Relaxed structures from a DFT study of these cases:
- the reaction C5H7O2* + NH3 → Hacac + NH2* at a full inhibitor layer of acetylacetone (enol) (bound by Hacac → C5H7O2* + ½ H2; 2.7 per nm²) on bare W(110)
- NH3 adsorbed on a full inhibitor layer of acetylacetone (enol) (bound by Hacac → C5H7O2* + ½ H2; 2.7 per nm²) on bare W(110)

They can include metastable forms and reference structures, such as a clean host or a free molecule. Learned potentials proposed many of the starting structures, and made any amorphous part.

A slab (C20H31NO8W84), relaxed in r2SCAN+rVV10 with the first 42 atoms held:
144
Lattice="12.9382 0 0 -5.9863 11.47 0 0 0 27.5" pbc="T T F"
W 3.862 0.273 6
W 11.586 0.819 6
W 6.373 1.365 6
W 1.159 1.912 6
W 8.883 2.458 6
W 3.669 3.004 6
W -1.545 3.55 6
W 6.179 4.096 6
W 0.965 4.643 6
W 8.69 5.189 6
W 3.476 5.735 6
W -1.738 6.281 6
W 5.986 6.827 6
W 0.772 7.374 6
W 8.497 7.92 6
W 3.283 8.466 6
W -1.931 9.012 6
W 5.793 9.558 6
W 0.579 10.104 6
W -4.635 10.651 6
W 3.09 11.197 6
W 0 0 8.235
W 7.724 0.546 8.235
W 2.51 1.092 8.235
W 10.235 1.639 8.235
W 5.021 2.185 8.235
W -0.193 2.731 8.235
W 7.531 3.277 8.235
W 2.317 3.823 8.235
W 10.042 4.37 8.235
W 4.828 4.916 8.235
W -0.386 5.462 8.235
W 7.338 6.008 8.235
W 2.124 6.554 8.235
W -3.09 7.101 8.235
W 4.635 7.647 8.235
W -0.579 8.193 8.235
W 7.145 8.739 8.235
W 1.931 9.285 8.235
W -3.283 9.832 8.235
W 4.441 10.378 8.235
W -0.772 10.924 8.235
W 8.661 5.194 10.431
W -1.752 6.266 10.448
W 0.755 7.367 10.43
W -1.919 9 10.447
W 5.79 9.567 10.435
W 3.842 0.281 10.464
W 11.586 0.815 10.477
W 6.367 1.35 10.508
W 1.15 1.889 10.498
W 8.861 2.456 10.471
W 3.655 3.007 10.475
W -1.542 3.526 10.494
W 6.158 4.065 10.491
W 0.944 4.644 10.463
W 3.472 5.714 10.506
W 5.983 6.823 10.46
W 8.517 7.928 10.485
W 3.275 8.455 10.469
W 0.598 10.115 10.475
W -4.636 10.635 10.522
W 3.106 11.197 10.459
W 2.534 1.025 12.638
W 7.546 3.256 12.637
W 9.989 4.392 12.617
W -0.392 5.463 12.631
W 7.358 5.965 12.585
W 4.689 7.606 12.639
W -0.571 8.145 12.558
W 7.075 8.686 12.647
W 1.868 9.28 12.642
W 4.437 10.297 12.619
W 7.856 0.532 12.692
W 10.217 1.605 12.722
W -0.132 2.77 12.72
W 2.263 3.764 12.69
W 4.918 4.957 12.729
W 2.057 6.566 12.659
W -3.091 7.099 12.667
W -3.143 9.788 12.725
W -0.794 10.892 12.651
W 4.999 2.109 12.809
W 6.93 11.397 12.814
O 11.989 1.564 14.205
O 4.19 3.715 14.18
O 7.561 1.918 14.273
O -0.493 4.234 14.319
O 4.44 6.431 14.336
O -3.49 8.417 14.319
O 1.544 10.654 14.331
O -3.549 11.174 14.291
C 10.245 3.206 14.568
C -1.866 4.419 14.616
C 2.339 5.214 14.595
C 3.044 6.509 14.643
C 8.07 8.425 14.647
C 0.151 10.712 14.643
C 5.551 0.585 14.738
C 6.205 1.908 14.697
C 2.888 3.862 14.74
C -4.911 11.092 14.728
C 10.695 1.815 14.803
C 7.461 9.731 14.767
N 4.276 10.209 14.848
H 9.303 3.343 15.098
H 1.387 5.251 15.119
H 3.329 10.475 15.127
H 4.496 9.295 15.226
H 4.921 10.88 15.239
H 4.641 0.579 15.333
H 7.955 6.369 15.282
H 0.048 8.7 15.377
H 6.579 9.682 15.394
H -1.604 6.332 15.564
C 7.686 7.368 15.649
H 6.323 3.803 15.714
C -0.246 9.708 15.691
H 0.851 1.462 15.838
C -2.031 5.349 15.786
H 6.608 7.372 15.817
H 2.899 8.381 15.751
H -1.328 9.715 15.837
C 6.11 2.754 15.94
C 2.777 7.308 15.893
C 0.896 0.392 16.01
H 2.98 2.119 15.988
C 2.699 3.17 16.046
H 9.853 5.482 16.026
H 1.744 7.158 16.21
C 10.519 1.429 16.251
H 1.651 3.238 16.336
H 5.132 2.691 16.404
H -0.019 0.095 16.519
H 9.449 1.426 16.473
H 10.924 0.465 16.55
H 8.205 7.531 16.603
H 0.247 9.929 16.648
H 1.733 0.167 16.682
H 6.855 2.39 16.659
H -1.52 4.938 16.667
H 3.437 6.975 16.704
H 3.294 3.659 16.828
H 10.999 2.175 16.894

A slab (C20H31NO8W84), relaxed in r2SCAN+rVV10 with the first 42 atoms held:
144
Lattice="12.9382 0 0 -5.9863 11.47 0 0 0 27.5" pbc="T T F"
W 3.862 0.273 6
W 11.586 0.819 6
W 6.373 1.365 6
W 1.159 1.912 6
W 8.883 2.458 6
W 3.669 3.004 6
W -1.545 3.55 6
W 6.179 4.096 6
W 0.965 4.643 6
W 8.69 5.189 6
W 3.476 5.735 6
W -1.738 6.281 6
W 5.986 6.827 6
W 0.772 7.374 6
W 8.497 7.92 6
W 3.283 8.466 6
W -1.931 9.012 6
W 5.793 9.558 6
W 0.579 10.104 6
W -4.635 10.651 6
W 3.09 11.197 6
W 0 0 8.235
W 7.724 0.546 8.235
W 2.51 1.092 8.235
W 10.235 1.639 8.235
W 5.021 2.185 8.235
W -0.193 2.731 8.235
W 7.531 3.277 8.235
W 2.317 3.823 8.235
W 10.042 4.37 8.235
W 4.828 4.916 8.235
W -0.386 5.462 8.235
W 7.338 6.008 8.235
W 2.124 6.554 8.235
W -3.09 7.101 8.235
W 4.635 7.647 8.235
W -0.579 8.193 8.235
W 7.145 8.739 8.235
W 1.931 9.285 8.235
W -3.283 9.832 8.235
W 4.441 10.378 8.235
W -0.772 10.924 8.235
W 8.668 5.184 10.442
W 0.759 7.376 10.429
W 5.782 9.565 10.441
W 3.101 11.185 10.446
W 3.843 0.274 10.475
W 11.6 0.828 10.454
W 6.368 1.345 10.51
W 1.151 1.891 10.501
W 8.862 2.467 10.462
W 3.652 3.009 10.466
W -1.544 3.534 10.492
W 6.162 4.075 10.474
W 0.947 4.641 10.456
W 3.476 5.718 10.499
W -1.748 6.27 10.473
W 5.98 6.825 10.466
W 8.515 7.926 10.484
W 3.268 8.447 10.46
W -1.914 9.007 10.458
W 0.584 10.102 10.509
W -4.635 10.634 10.512
W 4.446 10.299 12.54
W 2.514 1.031 12.626
W 10.212 1.595 12.625
W 7.541 3.268 12.644
W -0.379 5.441 12.592
W 7.345 5.964 12.592
W 2.09 6.551 12.626
W -3.131 7.092 12.629
W 7.869 0.523 12.671
W 4.987 2.132 12.739
W -0.129 2.77 12.738
W 2.266 3.78 12.713
W 9.982 4.364 12.691
W 4.905 4.965 12.703
W 4.672 7.62 12.686
W -0.558 8.13 12.67
W 7.058 8.696 12.665
W 1.904 9.273 12.668
W -3.159 9.801 12.717
W -0.794 10.873 12.727
W 6.929 11.385 12.832
O 12.078 1.468 14.177
O 4.145 3.727 14.155
O 7.635 1.936 14.259
O -0.662 4.226 14.301
O -3.487 8.419 14.325
O 1.466 10.747 14.29
O -3.544 11.182 14.299
O 4.547 6.388 14.357
C 5.502 0.799 14.583
C 6.282 2.062 14.611
C 2.37 5.302 14.604
C 3.163 6.552 14.625
C 8.058 8.426 14.636
C 10.757 1.566 14.7
C 10.25 2.916 14.715
C -2.044 4.226 14.697
C 0.114 10.896 14.742
C 2.869 3.922 14.762
C 7.458 9.748 14.785
C -4.89 11.089 14.755
N -0.757 7.856 14.884
H 4.623 0.845 15.226
H 9.284 2.946 15.206
H 1.437 5.39 15.159
H -0.592 6.909 15.2
H -1.692 8.145 15.178
H 7.987 6.38 15.296
H -0.078 8.456 15.331
H 6.555 9.709 15.387
H 4.7 11.037 15.452
H 6.457 3.956 15.631
C 7.683 7.375 15.647
H 3.361 8.462 15.602
H -2.278 6.126 15.739
C 10.379 0.576 15.753
H 0.925 1.495 15.796
C 6.191 2.917 15.85
H 6.603 7.36 15.799
C 2.966 7.462 15.809
H 9.293 0.566 15.852
C -2.298 5.056 15.93
C 0.906 0.43 16.005
H 2.991 2.21 16.048
H 1.905 7.554 16.047
C 2.708 3.262 16.088
C -0.002 10.434 16.181
H 5.199 2.901 16.288
H 9.645 4.835 16.318
H 1.665 3.327 16.398
H 0.642 9.576 16.391
H -0.044 0.194 16.479
H -1.033 10.205 16.456
H 6.903 2.523 16.585
H 8.182 7.561 16.609
H 1.709 0.186 16.712
H 10.822 0.809 16.729
H -1.569 4.81 16.715
H 3.48 7.056 16.691
H 3.316 3.769 16.849
H 0.354 11.232 16.843

A slab (C20H28O8W84), relaxed in r2SCAN+rVV10 with the first 42 atoms held:
140
Lattice="12.9382 0 0 -5.9863 11.47 0 0 0 27.5" pbc="T T F"
W 3.862 0.273 6
W 11.586 0.819 6
W 6.373 1.365 6
W 1.159 1.912 6
W 8.883 2.458 6
W 3.669 3.004 6
W -1.545 3.55 6
W 6.179 4.096 6
W 0.965 4.643 6
W 8.69 5.189 6
W 3.476 5.735 6
W -1.738 6.281 6
W 5.986 6.827 6
W 0.772 7.374 6
W 8.497 7.92 6
W 3.283 8.466 6
W -1.931 9.012 6
W 5.793 9.558 6
W 0.579 10.104 6
W -4.635 10.651 6
W 3.09 11.197 6
W 0 0 8.235
W 7.724 0.546 8.235
W 2.51 1.092 8.235
W 10.235 1.639 8.235
W 5.021 2.185 8.235
W -0.193 2.731 8.235
W 7.531 3.277 8.235
W 2.317 3.823 8.235
W 10.042 4.37 8.235
W 4.828 4.916 8.235
W -0.386 5.462 8.235
W 7.338 6.008 8.235
W 2.124 6.554 8.235
W -3.09 7.101 8.235
W 4.635 7.647 8.235
W -0.579 8.193 8.235
W 7.145 8.739 8.235
W 1.931 9.285 8.235
W -3.283 9.832 8.235
W 4.441 10.378 8.235
W -0.772 10.924 8.235
W 8.669 5.19 10.445
W 0.753 7.374 10.432
W -1.92 8.997 10.449
W 5.781 9.562 10.439
W 3.84 0.278 10.465
W 11.599 0.827 10.451
W 6.368 1.347 10.516
W 1.153 1.894 10.501
W 8.861 2.457 10.464
W 3.654 3.008 10.47
W -1.541 3.531 10.497
W 6.163 4.063 10.492
W 0.945 4.642 10.464
W 3.475 5.715 10.51
W -1.753 6.258 10.464
W 5.98 6.82 10.467
W 8.516 7.924 10.492
W 3.268 8.443 10.458
W 0.599 10.115 10.482
W -4.637 10.632 10.519
W 3.102 11.188 10.45
W 4.438 10.299 12.531
W 2.519 1.033 12.622
W 7.56 3.256 12.633
W -0.387 5.467 12.626
W 7.355 5.965 12.589
W 2.065 6.57 12.643
W -0.572 8.146 12.561
W -0.811 10.889 12.648
W 7.863 0.513 12.705
W 10.208 1.598 12.655
W -0.135 2.775 12.729
W 2.267 3.784 12.716
W 9.982 4.363 12.674
W 4.915 4.953 12.716
W -3.094 7.093 12.68
W 4.67 7.619 12.678
W 7.05 8.696 12.657
W 1.894 9.279 12.673
W -3.161 9.789 12.729
W 4.98 2.106 12.809
W 6.908 11.387 12.825
O 11.991 1.489 14.145
O 7.505 1.904 14.249
O 4.124 3.727 14.157
O -0.619 4.196 14.288
O 4.538 6.388 14.344
O -3.544 8.426 14.315
O 1.493 10.648 14.317
O -3.599 11.172 14.277
C 2.359 5.314 14.616
C 3.156 6.556 14.628
C 8.011 8.433 14.647
C 5.508 0.57 14.741
C 10.692 1.633 14.731
C 6.153 1.897 14.694
C 10.231 3.007 14.742
C -1.991 4.276 14.686
C 0.11 10.703 14.651
C -4.943 11.092 14.75
C 2.844 3.931 14.768
C 7.412 9.749 14.791
H 9.273 3.087 15.247
H 1.421 5.417 15.158
H 4.59 0.563 15.325
H 7.906 6.376 15.272
H -0.022 8.68 15.361
H 6.498 9.713 15.376
H 4.635 11.123 15.519
H -1.789 6.217 15.58
C 7.631 7.373 15.644
H 3.402 8.463 15.59
H 6.284 3.791 15.71
C -0.285 9.692 15.692
C 10.329 0.668 15.809
H 0.883 1.507 15.774
C -2.151 5.219 15.845
H 6.554 7.377 15.813
C 2.966 7.481 15.8
H 9.244 0.67 15.927
C 6.073 2.742 15.938
H -1.363 9.719 15.859
C 0.86 0.444 15.993
H 2.943 2.209 16.037
H 1.905 7.62 16.008
C 2.673 3.264 16.088
H 9.737 5.3 16.126
H 5.098 2.679 16.409
H 1.629 3.341 16.393
H -0.091 0.215 16.467
H 8.152 7.531 16.598
H 0.233 9.89 16.639
H 1.659 0.205 16.705
H 6.822 2.379 16.652
H -1.587 4.856 16.714
H 3.448 7.064 16.693
H 10.791 0.917 16.772
H 3.284 3.757 16.854

A slab (C15H23NO6W84), relaxed in r2SCAN+rVV10 with the first 42 atoms held:
129
Lattice="12.9382 0 0 -5.9863 11.47 0 0 0 27.5" pbc="T T F"
W 3.862 0.273 6
W 11.586 0.819 6
W 6.373 1.366 6
W 1.159 1.912 6
W 8.883 2.458 6
W 3.669 3.004 6
W -1.545 3.55 6
W 6.18 4.096 6
W 0.966 4.643 6
W 8.69 5.189 6
W 3.476 5.735 6
W -1.738 6.281 6
W 5.986 6.827 6
W 0.772 7.374 6
W 8.497 7.92 6
W 3.283 8.466 6
W -1.931 9.012 6
W 5.793 9.558 6
W 0.579 10.104 6
W -4.635 10.651 6
W 3.09 11.197 6
W 0 0 8.235
W 7.724 0.546 8.235
W 2.51 1.092 8.235
W 10.235 1.639 8.235
W 5.021 2.185 8.235
W -0.193 2.731 8.235
W 7.531 3.277 8.235
W 2.317 3.823 8.235
W 10.042 4.37 8.235
W 4.828 4.916 8.235
W -0.386 5.462 8.235
W 7.338 6.008 8.235
W 2.124 6.554 8.235
W -3.09 7.1 8.235
W 4.635 7.647 8.235
W -0.579 8.193 8.235
W 7.145 8.739 8.235
W 1.931 9.285 8.235
W -3.283 9.832 8.235
W 4.442 10.378 8.235
W -0.772 10.924 8.235
W 11.581 0.817 10.439
W -1.537 3.559 10.45
W 0.948 4.654 10.444
W 5.782 9.559 10.443
W 3.101 11.174 10.449
W 3.838 0.289 10.464
W 6.378 1.347 10.529
W 1.15 1.916 10.489
W 8.874 2.444 10.476
W 3.654 3.018 10.482
W 6.168 4.059 10.49
W 8.684 5.179 10.459
W 3.473 5.714 10.504
W -1.739 6.289 10.48
W 5.984 6.817 10.466
W 0.747 7.374 10.46
W 8.513 7.93 10.488
W 3.27 8.444 10.453
W -1.924 9.015 10.466
W 0.587 10.107 10.5
W -4.638 10.648 10.508
W 4.453 10.343 12.542
W 2.494 1.077 12.622
W 10.317 1.618 12.572
W -0.19 2.77 12.615
W 10.029 4.36 12.6
W 7.349 5.934 12.598
W 2.141 6.565 12.618
W 7.902 0.505 12.706
W 7.615 3.23 12.69
W 4.905 4.938 12.696
W -0.468 5.451 12.681
W -3.175 7.099 12.651
W 4.68 7.63 12.687
W -0.553 8.16 12.665
W 7.052 8.685 12.667
W 1.91 9.262 12.677
W -3.186 9.822 12.739
W -0.822 10.878 12.675
W 4.994 2.119 12.778
W 2.184 3.835 12.754
W 6.899 11.432 12.764
O 4.145 3.716 14.155
O -3.789 11.244 14.242
O 7.627 1.892 14.289
O -3.62 8.469 14.291
O 1.49 10.661 14.303
O 4.625 6.381 14.355
N -0.609 6.821 14.366
C 2.418 5.35 14.609
C 3.255 6.575 14.627
C 5.53 0.662 14.653
C 6.265 1.951 14.661
C 7.949 8.488 14.694
C 0.116 10.755 14.662
C -5.143 11.158 14.736
C 2.871 3.945 14.766
C 7.307 9.779 14.804
H -1.44 6.727 14.943
H 0.193 6.942 14.978
H 1.509 5.473 15.196
H 4.639 0.692 15.278
H 7.968 6.441 15.341
H 6.364 9.705 15.339
H 3.558 8.47 15.597
H 0.739 1.607 15.669
H 6.401 3.838 15.691
C 7.623 7.42 15.698
H 0.121 8.902 15.735
C 3.082 7.506 15.799
C 0.588 0.561 15.928
C 6.151 2.795 15.903
H 6.546 7.359 15.857
C -0.218 9.928 15.872
H 2.918 2.211 16.024
H 2.028 7.694 16.006
H -1.296 9.91 16.036
C 2.691 3.277 16.087
H 12.485 0.445 16.236
H 5.154 2.757 16.328
H 1.655 3.384 16.407
H 6.861 2.409 16.642
H 3.538 7.069 16.695
H 8.119 7.624 16.656
H 1.236 0.292 16.774
H 0.276 10.34 16.76
H 3.329 3.737 16.851
